Relaxed structures: R-3m Ca2AsI(10-11) on F-43m GaAs(110)

4 cells of Ca2AsI(10-11) on 6 of GaAs(110), with [01-1-1] along [1-10]; the film is strained by +4.6% and −1.4% in the plane and −0.7% along its normal. The learned potential PET-MAD placed the film on the substrate, for up to three pairs of terminations. DFT then relaxed up to 6 Å on each side of the interface, with the rest of the substrate held and the rest of the film rigid, and the same atoms of each slab alone.

The interface (92 As, 40 Ca, 72 Ga and 20 I atoms), relaxed in r2SCAN+rVV10:
224
Lattice="-7.9899 0 0 -3.9949 -16.9491 0 0 0 56" pbc="T T F"
As -7.998 -15.72 6.77
As -4.003 -15.72 6.77
As -7.998 -10.071 6.77
As -4.003 -10.071 6.77
As -7.998 -4.421 6.77
As -4.003 -4.421 6.77
Ga -9.995 -14.528 7.439
Ga -6 -14.528 7.439
Ga -9.995 -8.879 7.439
Ga -6 -8.879 7.439
Ga -6 -3.229 7.439
Ga -2.005 -3.229 7.439
Ga -7.991 -16.934 8.923
Ga -3.996 -16.934 8.923
Ga -7.991 -11.285 8.923
Ga -3.996 -11.285 8.923
Ga -7.991 -5.635 8.923
Ga -3.996 -5.635 8.923
As -9.99 -12.703 9.023
As -5.995 -12.703 9.023
As -5.995 -7.053 9.023
As -2 -7.053 9.023
As -5.995 -1.403 9.023
As -2 -1.403 9.023
As -7.991 -15.562 10.989
As -3.996 -15.562 10.989
Ga -9.988 -14.138 11.021
Ga -5.992 -14.138 11.021
As -7.991 -9.912 10.989
As -3.996 -9.912 10.989
Ga -9.988 -8.489 11.021
Ga -5.993 -8.489 11.021
As -7.991 -4.263 10.989
As -3.996 -4.263 10.989
Ga -5.992 -2.839 11.021
Ga -1.998 -2.839 11.021
As -9.987 -12.712 13.002
As -5.992 -12.712 13.002
Ga -7.99 -11.299 13.002
Ga -3.995 -11.299 13.002
As -5.992 -7.062 13.002
As -1.998 -7.062 13.002
Ga -7.99 -5.65 13.002
Ga -3.995 -5.65 13.002
As -5.992 -1.412 13.002
As -1.998 -1.412 13.002
Ga -3.995 0 13.002
Ga 0 0 13.002
As -7.99 -15.537 15
As -3.995 -15.537 15
Ga -9.987 -14.124 15
Ga -5.992 -14.124 15
As -7.99 -9.887 15
As -3.995 -9.887 15
Ga -5.992 -8.475 15
Ga -1.998 -8.475 15
As -7.99 -4.237 15
As -3.995 -4.237 15
Ga -5.992 -2.825 15
Ga -1.998 -2.825 15
As -9.987 -12.712 16.997
As -5.992 -12.712 16.997
Ga -7.99 -11.299 16.997
Ga -3.995 -11.299 16.997
As -5.992 -7.062 16.997
As -1.998 -7.062 16.997
Ga -7.99 -5.65 16.997
Ga -3.995 -5.65 16.997
As -5.992 -1.412 16.997
As -1.998 -1.412 16.997
Ga -3.995 0 16.997
Ga 0 0 16.997
As -7.99 -15.537 18.995
As -3.995 -15.537 18.995
Ga -9.987 -14.124 18.995
Ga -5.992 -14.124 18.995
As -7.99 -9.887 18.995
As -3.995 -9.887 18.995
Ga -5.992 -8.475 18.995
Ga -1.998 -8.475 18.995
As -7.99 -4.237 18.995
As -3.995 -4.237 18.995
Ga -5.992 -2.825 18.995
Ga -1.998 -2.825 18.995
As -9.987 -12.712 20.992
As -5.992 -12.712 20.992
Ga -7.99 -11.299 20.992
Ga -3.995 -11.299 20.992
As -5.992 -7.062 20.992
As -1.998 -7.062 20.992
Ga -7.99 -5.65 20.992
Ga -3.995 -5.65 20.992
As -5.992 -1.412 20.992
As -1.998 -1.412 20.992
Ga -3.995 0 20.992
Ga 0 0 20.992
As -7.99 -15.537 22.99
As -3.995 -15.537 22.99
Ga -9.987 -14.124 22.99
Ga -5.992 -14.124 22.99
As -7.99 -9.887 22.99
As -3.995 -9.887 22.99
Ga -5.992 -8.475 22.99
Ga -1.998 -8.475 22.99
As -7.99 -4.237 22.99
As -3.995 -4.237 22.99
Ga -5.992 -2.825 22.99
Ga -1.998 -2.825 22.99
Ga -11.979 -16.937 24.981
Ga -8.003 -16.945 25.001
As -5.996 -12.755 25.014
As -9.989 -12.73 25.033
Ga -7.977 -11.31 24.989
Ga -4.014 -11.315 24.982
As -5.982 -7.09 25.02
As -1.995 -7.096 25.005
Ga -7.978 -5.68 24.959
Ga -3.989 -5.673 24.95
As -5.999 -1.407 24.99
As -1.995 -1.39 24.975
As -7.97 -4.187 26.905
As -3.969 -4.147 26.871
As -4.004 -15.588 27.018
As -4.038 -9.915 27.003
As -7.966 -9.846 26.997
Ga -2.031 -8.511 27.032
Ga -5.973 -2.772 27.026
Ga -1.954 -2.761 26.997
As -7.999 -15.566 27.064
Ga -10.014 -14.136 27.078
Ga -5.997 -14.139 27.068
Ga -5.974 -8.405 27.124
Ga -4.01 -5.917 28.456
Ga -7.948 -11.635 28.614
Ga -7.999 -5.897 28.576
Ga -4.135 -11.608 28.763
Ga -3.904 -0.383 28.789
Ga -7.983 -0.266 28.86
As -2.019 -7.141 29.055
As -6.072 -12.999 29.221
As -9.996 -12.797 29.185
As -1.941 -1.705 29.177
As -5.965 -1.64 29.198
As -5.992 -7.056 29.253
I -3.831 -15.612 31.031
I -4.654 -9.96 31.011
Ca -8.74 -14.985 31.203
Ca -4.011 -2.658 31.427
Ca -3.043 -7.198 31.808
Ca -9.937 -11.209 31.915
As -2.133 -4.537 32.446
As -3.236 -0.155 32.426
As -7.847 -12.868 32.709
As -8.859 -8.727 32.654
Ca -1.049 -1.955 33.455
Ca -5.866 -14.74 33.586
Ca -6.764 -10.404 33.638
Ca -7.959 -6.168 33.571
I -6.074 -3.372 34.133
I -4.964 -7.553 34.44
I -3.894 -11.901 34.507
I -11.003 -16.102 34.683
Ca -3.064 -4.721 35.248
Ca -4.099 -0.45 35.249
Ca -8.98 -13.221 35.34
Ca -9.956 -8.971 35.34
As -1.954 -2.21 36.216
As -6.899 -14.951 36.295
As -7.868 -10.683 36.327
As -8.91 -6.419 36.288
Ca -4.784 -16.643 37.264
Ca -5.782 -12.406 37.264
Ca -6.781 -8.169 37.264
Ca -7.78 -3.932 37.264
I -10.836 -13.791 38.14
I -3.844 -9.554 38.14
I -4.843 -5.316 38.14
I -5.842 -1.079 38.14
Ca -7.9 -15.179 39.004
Ca -8.899 -10.941 39.004
Ca -1.908 -6.704 39.004
Ca -2.906 -2.467 39.004
As -5.774 -16.879 39.988
As -6.773 -12.642 39.988
As -7.772 -8.405 39.988
As -8.77 -4.167 39.988
Ca -4.649 -14.345 40.971
Ca -5.647 -10.108 40.971
Ca -6.646 -5.871 40.971
Ca -7.645 -1.633 40.971
I -9.702 -15.73 41.847
I -2.71 -11.493 41.847
I -3.709 -7.256 41.847
I -4.708 -3.018 41.847
Ca -7.765 -12.881 42.71
Ca -8.764 -8.643 42.71
Ca -1.772 -4.406 42.71
Ca -2.771 -0.169 42.71
As -5.639 -14.581 43.694
As -6.638 -10.344 43.694
As -7.636 -6.106 43.694
As -0.645 -1.869 43.694
Ca -4.524 -12.061 44.62
Ca -6.521 -3.587 44.62
Ca -11.479 -16.299 44.664
Ca -5.486 -7.825 44.664
I -9.521 -13.492 45.509
I -2.522 -9.151 45.546
I -3.529 -5.018 45.509
I -4.52 -0.676 45.546
Ca -6.516 -14.854 46.404
Ca -8.514 -6.379 46.404
Ca -7.641 -10.535 46.53
Ca -1.649 -2.06 46.53
As -5.561 -12.318 47.33
As -7.558 -3.843 47.33
As -4.341 -16.483 47.463
As -6.339 -8.009 47.463
Ca -3.403 -13.854 48.116
Ca -4.362 -9.939 48.129
Ca -5.401 -5.38 48.116
Ca -6.359 -1.465 48.129
I -9.692 -11.322 49.168
I -3.7 -2.847 49.168

The strained slab of R-3m Ca2AsI(10-11) alone (20 As, 40 Ca and 20 I atoms), relaxed in r2SCAN+rVV10:
80
Lattice="-7.9899 0 0 -3.9949 -16.9491 0 0 0 32" pbc="T T F"
I -4.862 -9.72 6.826
I -6.859 -1.246 6.825
Ca -9.173 -15.65 7.874
Ca -10.202 -11.103 7.859
Ca -3.18 -7.175 7.874
Ca -4.208 -2.629 7.859
As -8.229 -13.034 8.517
As -2.233 -4.559 8.517
As -9.007 -8.717 8.639
As -3.015 -0.242 8.639
Ca -6.935 -10.511 9.441
Ca -0.941 -2.034 9.442
Ca -6.055 -14.671 9.595
Ca -8.051 -6.197 9.595
I -4.062 -11.9 10.43
I -6.057 -3.424 10.43
I -11.031 -16.026 10.488
I -5.036 -7.548 10.489
Ca -9.067 -13.202 11.319
Ca -3.074 -4.728 11.318
Ca -10.008 -8.965 11.357
Ca -4.016 -0.492 11.357
As -6.936 -14.915 12.313
As -7.899 -10.699 12.268
As -8.933 -6.44 12.313
As -1.907 -2.224 12.268
Ca -4.803 -16.646 13.269
Ca -5.801 -12.409 13.269
Ca -6.8 -8.171 13.269
Ca -7.799 -3.934 13.269
I -10.854 -13.793 14.145
I -3.863 -9.556 14.145
I -4.862 -5.319 14.145
I -5.861 -1.081 14.145
Ca -7.919 -15.181 15.009
Ca -8.918 -10.944 15.009
Ca -1.927 -6.707 15.009
Ca -2.925 -2.469 15.009
As -5.793 -16.881 15.993
As -6.792 -12.644 15.993
As -7.791 -8.407 15.993
As -8.789 -4.17 15.993
Ca -4.667 -14.348 16.976
Ca -5.666 -10.11 16.976
Ca -6.665 -5.873 16.976
Ca -7.664 -1.636 16.976
I -9.721 -15.732 17.852
I -2.729 -11.495 17.852
I -3.728 -7.258 17.852
I -4.727 -3.021 17.852
Ca -7.784 -12.883 18.716
Ca -8.783 -8.646 18.716
Ca -1.791 -4.409 18.716
Ca -2.79 -0.171 18.716
As -5.658 -14.583 19.7
As -6.657 -10.346 19.7
As -7.655 -6.109 19.7
As -0.664 -1.871 19.7
Ca -4.543 -12.064 20.625
Ca -6.54 -3.589 20.625
Ca -11.498 -16.302 20.669
Ca -5.505 -7.827 20.669
I -9.54 -13.495 21.515
I -3.548 -5.02 21.515
I -2.541 -9.153 21.551
I -4.539 -0.679 21.551
Ca -6.535 -14.856 22.41
Ca -8.532 -6.381 22.41
Ca -7.66 -10.537 22.535
Ca -1.668 -2.063 22.535
As -5.58 -12.32 23.335
As -7.577 -3.846 23.335
As -4.36 -16.486 23.468
As -6.357 -8.011 23.468
Ca -3.422 -13.857 24.121
Ca -4.381 -9.941 24.134
Ca -5.42 -5.382 24.121
Ca -6.378 -1.467 24.134
I -9.711 -11.324 25.173
I -3.719 -2.85 25.173
